Relaxed structures from a DFT study of H2O adsorbed on Si(111), with one F on each top Si atom

They can include metastable forms and reference structures, such as a clean host or a free molecule. Learned potentials proposed many of the starting structures, and made any amorphous part.

A slab (F9H11OSi54), relaxed in r2SCAN+rVV10 with the first 27 atoms held:
75
Lattice="11.531 0 0 -5.7655 9.9862 0 0 0 27" pbc="T T F"
H 1.922 1.11 5
H 5.766 1.11 5
H 9.609 1.11 5
H 0 4.438 5
H 3.844 4.438 5
H 7.687 4.438 5
H -1.922 7.767 5
H 1.922 7.767 5
H 5.766 7.767 5
Si 1.922 1.11 6.495
Si 5.766 1.11 6.495
Si 9.609 1.11 6.495
Si 0 4.438 6.495
Si 3.844 4.438 6.495
Si 7.687 4.438 6.495
Si -1.922 7.767 6.495
Si 1.922 7.767 6.495
Si 5.766 7.767 6.495
Si 0 0 7.28
Si 3.844 0 7.28
Si 7.687 0 7.28
Si -1.922 3.329 7.28
Si 1.922 3.329 7.28
Si 5.766 3.329 7.28
Si -3.844 6.657 7.28
Si 0 6.657 7.28
Si 3.844 6.657 7.28
Si 3.852 -0.001 9.629
Si -1.926 3.338 9.629
Si 1.927 3.342 9.633
Si 5.766 3.329 9.628
Si 3.835 6.646 9.633
Si -3.839 6.651 9.629
Si 0.005 6.655 9.642
Si -5.762 9.984 9.603
Si 1.912 9.985 9.629
Si 0.002 2.213 10.366
Si 3.845 2.219 10.414
Si 7.689 2.218 10.413
Si 5.766 5.547 10.414
Si -1.917 5.553 10.445
Si -3.845 8.878 10.381
Si -0.002 8.87 10.445
Si 3.849 8.877 10.366
Si 1.918 5.55 10.477
Si 0.004 2.202 12.697
Si -3.845 8.878 12.718
Si 3.861 8.882 12.698
Si 3.844 2.22 12.77
Si 7.691 2.217 12.769
Si 5.765 5.548 12.77
Si -1.915 5.557 12.817
Si -0.004 8.867 12.816
Si 1.908 5.556 12.868
Si 1.914 1.102 13.494
Si 5.767 1.112 13.532
Si 9.625 1.101 13.489
Si -0.017 4.377 13.539
Si 3.852 4.434 13.547
Si 7.686 4.436 13.533
Si 1.966 7.813 13.54
Si 5.769 7.778 13.494
Si -1.956 7.787 13.564
F 1.884 1.1 15.098
F 5.77 1.124 15.139
F 9.652 1.085 15.092
F -0.122 4.059 15.118
F 7.677 4.427 15.139
F 5.755 7.805 15.098
F -2.199 7.929 15.144
F 2.188 8.064 15.118
F 3.897 4.408 15.152
O 0.145 6.572 15.591
H -0.271 5.926 16.168
H 0.496 7.259 16.164

A slab (F9H11OSi54), relaxed in r2SCAN+rVV10 with the first 27 atoms held:
75
Lattice="11.531 0 0 -5.7655 9.9862 0 0 0 27" pbc="T T F"
H 1.922 1.11 5
H 5.766 1.11 5
H 9.609 1.11 5
H 0 4.438 5
H 3.844 4.438 5
H 7.687 4.438 5
H -1.922 7.767 5
H 1.922 7.767 5
H 5.766 7.767 5
Si 1.922 1.11 6.495
Si 5.766 1.11 6.495
Si 9.609 1.11 6.495
Si 0 4.438 6.495
Si 3.844 4.438 6.495
Si 7.687 4.438 6.495
Si -1.922 7.767 6.495
Si 1.922 7.767 6.495
Si 5.766 7.767 6.495
Si 0 0 7.28
Si 3.844 0 7.28
Si 7.687 0 7.28
Si -1.922 3.329 7.28
Si 1.922 3.329 7.28
Si 5.766 3.329 7.28
Si -3.844 6.657 7.28
Si 0 6.657 7.28
Si 3.844 6.657 7.28
Si 0.002 -0.001 9.625
Si 7.69 0.002 9.624
Si -1.922 3.328 9.626
Si 5.77 3.329 9.625
Si 1.921 3.352 9.637
Si 0.02 6.644 9.637
Si 3.829 6.648 9.64
Si -3.843 6.658 9.626
Si -1.929 9.981 9.615
Si 0.005 2.22 10.401
Si 3.841 2.214 10.376
Si 7.69 2.219 10.416
Si -1.917 5.55 10.402
Si 5.766 5.55 10.407
Si -3.845 8.874 10.417
Si -0.004 8.875 10.377
Si 3.847 8.874 10.405
Si 1.927 5.55 10.523
Si 3.845 2.207 12.713
Si -0.009 8.882 12.714
Si 0.005 2.223 12.75
Si 7.689 2.219 12.774
Si -1.915 5.549 12.752
Si 5.775 5.549 12.759
Si -3.844 8.876 12.776
Si 3.85 8.883 12.757
Si 1.94 5.557 12.945
Si 1.929 1.118 13.506
Si 5.757 1.103 13.499
Si 9.62 1.113 13.519
Si 3.899 4.39 13.545
Si 7.697 4.443 13.519
Si -1.91 7.767 13.507
Si 1.909 7.837 13.544
Si 5.763 7.764 13.525
Si -0.025 4.422 13.562
F 5.725 1.084 15.102
F 9.635 1.109 15.123
F 1.947 1.157 15.112
F 4.119 4.153 15.121
F 7.702 4.457 15.124
F -1.867 7.763 15.113
F 5.759 7.763 15.129
F 1.82 8.146 15.12
F -0.209 4.313 15.153
O 2.212 5.716 15.954
H 2.376 4.929 16.482
H 1.624 6.269 16.476

A slab (F9H11OSi54), relaxed in r2SCAN+rVV10 with the first 27 atoms held:
75
Lattice="11.531 0 0 -5.7655 9.9862 0 0 0 27" pbc="T T F"
H 1.922 1.11 5
H 5.766 1.11 5
H 9.609 1.11 5
H 0 4.438 5
H 3.844 4.438 5
H 7.687 4.438 5
H -1.922 7.767 5
H 1.922 7.767 5
H 5.766 7.767 5
Si 1.922 1.11 6.495
Si 5.766 1.11 6.495
Si 9.609 1.11 6.495
Si 0 4.438 6.495
Si 3.844 4.438 6.495
Si 7.687 4.438 6.495
Si -1.922 7.767 6.495
Si 1.922 7.767 6.495
Si 5.766 7.767 6.495
Si 0 0 7.28
Si 3.844 0 7.28
Si 7.687 0 7.28
Si -1.922 3.329 7.28
Si 1.922 3.329 7.28
Si 5.766 3.329 7.28
Si -3.844 6.657 7.28
Si 0 6.657 7.28
Si 3.844 6.657 7.28
Si 7.69 0.002 9.625
Si -1.922 3.328 9.626
Si 5.769 3.329 9.625
Si 1.921 3.352 9.637
Si 0.021 6.643 9.637
Si 3.828 6.648 9.64
Si -3.843 6.657 9.626
Si -5.764 9.985 9.625
Si -1.929 9.98 9.615
Si 0.005 2.22 10.401
Si 3.841 2.214 10.376
Si 7.689 2.219 10.416
Si -1.917 5.549 10.402
Si 5.765 5.549 10.406
Si -3.845 8.874 10.417
Si -0.004 8.874 10.378
Si 3.846 8.873 10.406
Si 1.927 5.549 10.524
Si 0.005 2.222 12.75
Si 3.846 2.207 12.713
Si -0.008 8.881 12.715
Si 7.689 2.219 12.774
Si -1.916 5.548 12.751
Si 5.775 5.549 12.758
Si -3.844 8.875 12.776
Si 3.85 8.882 12.757
Si 1.94 5.555 12.947
Si 1.929 1.118 13.506
Si 5.757 1.103 13.499
Si 9.62 1.112 13.519
Si 3.9 4.389 13.545
Si 7.696 4.443 13.519
Si -1.91 7.766 13.507
Si 1.91 7.835 13.546
Si 5.763 7.764 13.525
Si -0.026 4.421 13.561
F 5.725 1.084 15.102
F 9.636 1.108 15.123
F 1.947 1.158 15.112
F 4.12 4.154 15.121
F 7.701 4.457 15.123
F -1.868 7.761 15.113
F 5.759 7.761 15.129
F 1.819 8.139 15.123
F -0.213 4.309 15.153
O 2.191 5.694 15.923
H 2.343 4.896 16.437
H 1.57 6.223 16.432
